Relaxed structures from a DFT study of a single Co adatom on Co(0001) under 1.5% of biaxial compression

They can include metastable forms and reference structures, such as a clean host or a free molecule. Learned potentials proposed many of the starting structures, and made any amorphous part.

A clean slab (Co64, net moment 115.9 μB), relaxed in r2SCAN+rVV10 with the first 32 atoms held:
64
Lattice="9.7078 0 0 4.8539 8.4072 0 0 0 21.5" pbc="T T F"
Co 0 0 2
Co 2.427 0 2
Co 4.854 0 2
Co 7.281 0 2
Co 1.214 2.102 2
Co 3.64 2.102 2
Co 6.067 2.102 2
Co 8.494 2.102 2
Co 2.427 4.204 2
Co 4.854 4.204 2
Co 7.281 4.204 2
Co 9.708 4.204 2
Co 3.64 6.305 2
Co 6.067 6.305 2
Co 8.494 6.305 2
Co 10.921 6.305 2
Co 2.427 1.401 4.003
Co 4.854 1.401 4.003
Co 7.281 1.401 4.003
Co 9.708 1.401 4.003
Co 3.64 3.503 4.003
Co 6.067 3.503 4.003
Co 8.494 3.503 4.003
Co 10.921 3.503 4.003
Co 4.854 5.605 4.003
Co 7.281 5.605 4.003
Co 9.708 5.605 4.003
Co 12.135 5.605 4.003
Co 6.067 7.707 4.003
Co 8.494 7.707 4.003
Co 10.921 7.707 4.003
Co 13.348 7.707 4.003
Co 0 0 6.085
Co 2.427 0 6.085
Co 4.854 0 6.085
Co 7.281 0 6.085
Co 1.214 2.102 6.085
Co 3.64 2.102 6.085
Co 6.067 2.102 6.085
Co 8.494 2.102 6.085
Co 2.427 4.204 6.085
Co 4.854 4.204 6.085
Co 7.281 4.204 6.085
Co 9.708 4.204 6.085
Co 3.64 6.305 6.085
Co 6.067 6.305 6.085
Co 8.494 6.305 6.085
Co 10.921 6.305 6.085
Co 2.427 1.401 8.028
Co 4.854 1.401 8.028
Co 7.281 1.401 8.028
Co 9.708 1.401 8.028
Co 3.64 3.503 8.028
Co 6.067 3.503 8.028
Co 8.494 3.503 8.028
Co 10.921 3.503 8.028
Co 4.854 5.605 8.028
Co 7.281 5.605 8.028
Co 9.708 5.605 8.028
Co 12.135 5.605 8.028
Co 6.067 7.707 8.028
Co 8.494 7.707 8.028
Co 10.921 7.707 8.028
Co 13.348 7.707 8.028

A clean slab (Co64, net moment 109.6 μB), relaxed in RPBE with the first 32 atoms held:
64
Lattice="9.9114 0 0 4.9557 8.5836 0 0 0 21.9511" pbc="T T F"
Co 0 0 2.042
Co 2.478 0 2.042
Co 4.956 0 2.042
Co 7.434 0 2.042
Co 1.239 2.146 2.042
Co 3.717 2.146 2.042
Co 6.195 2.146 2.042
Co 8.672 2.146 2.042
Co 2.478 4.292 2.042
Co 4.956 4.292 2.042
Co 7.434 4.292 2.042
Co 9.911 4.292 2.042
Co 3.717 6.438 2.042
Co 6.195 6.438 2.042
Co 8.672 6.438 2.042
Co 11.15 6.438 2.042
Co 2.478 1.431 4.087
Co 4.956 1.431 4.087
Co 7.434 1.431 4.087
Co 9.911 1.431 4.087
Co 3.717 3.576 4.087
Co 6.195 3.576 4.087
Co 8.672 3.576 4.087
Co 11.15 3.576 4.087
Co 4.956 5.722 4.087
Co 7.434 5.722 4.087
Co 9.911 5.722 4.087
Co 12.389 5.722 4.087
Co 6.195 7.868 4.087
Co 8.672 7.868 4.087
Co 11.15 7.868 4.087
Co 13.628 7.868 4.087
Co 0 0 6.193
Co 2.478 0 6.193
Co 4.956 0 6.193
Co 7.434 0 6.193
Co 1.239 2.146 6.193
Co 3.717 2.146 6.193
Co 6.195 2.146 6.193
Co 8.672 2.146 6.193
Co 2.478 4.292 6.193
Co 4.956 4.292 6.193
Co 7.434 4.292 6.193
Co 9.911 4.292 6.193
Co 3.717 6.438 6.193
Co 6.195 6.438 6.193
Co 8.672 6.438 6.193
Co 11.15 6.438 6.193
Co 2.478 1.431 8.176
Co 4.956 1.431 8.176
Co 7.434 1.431 8.176
Co 9.911 1.431 8.176
Co 3.717 3.576 8.176
Co 6.195 3.576 8.176
Co 8.672 3.576 8.176
Co 11.15 3.576 8.176
Co 4.956 5.722 8.176
Co 7.434 5.722 8.176
Co 9.911 5.722 8.176
Co 12.389 5.722 8.176
Co 6.195 7.868 8.176
Co 8.672 7.868 8.176
Co 11.15 7.868 8.176
Co 13.628 7.868 8.176
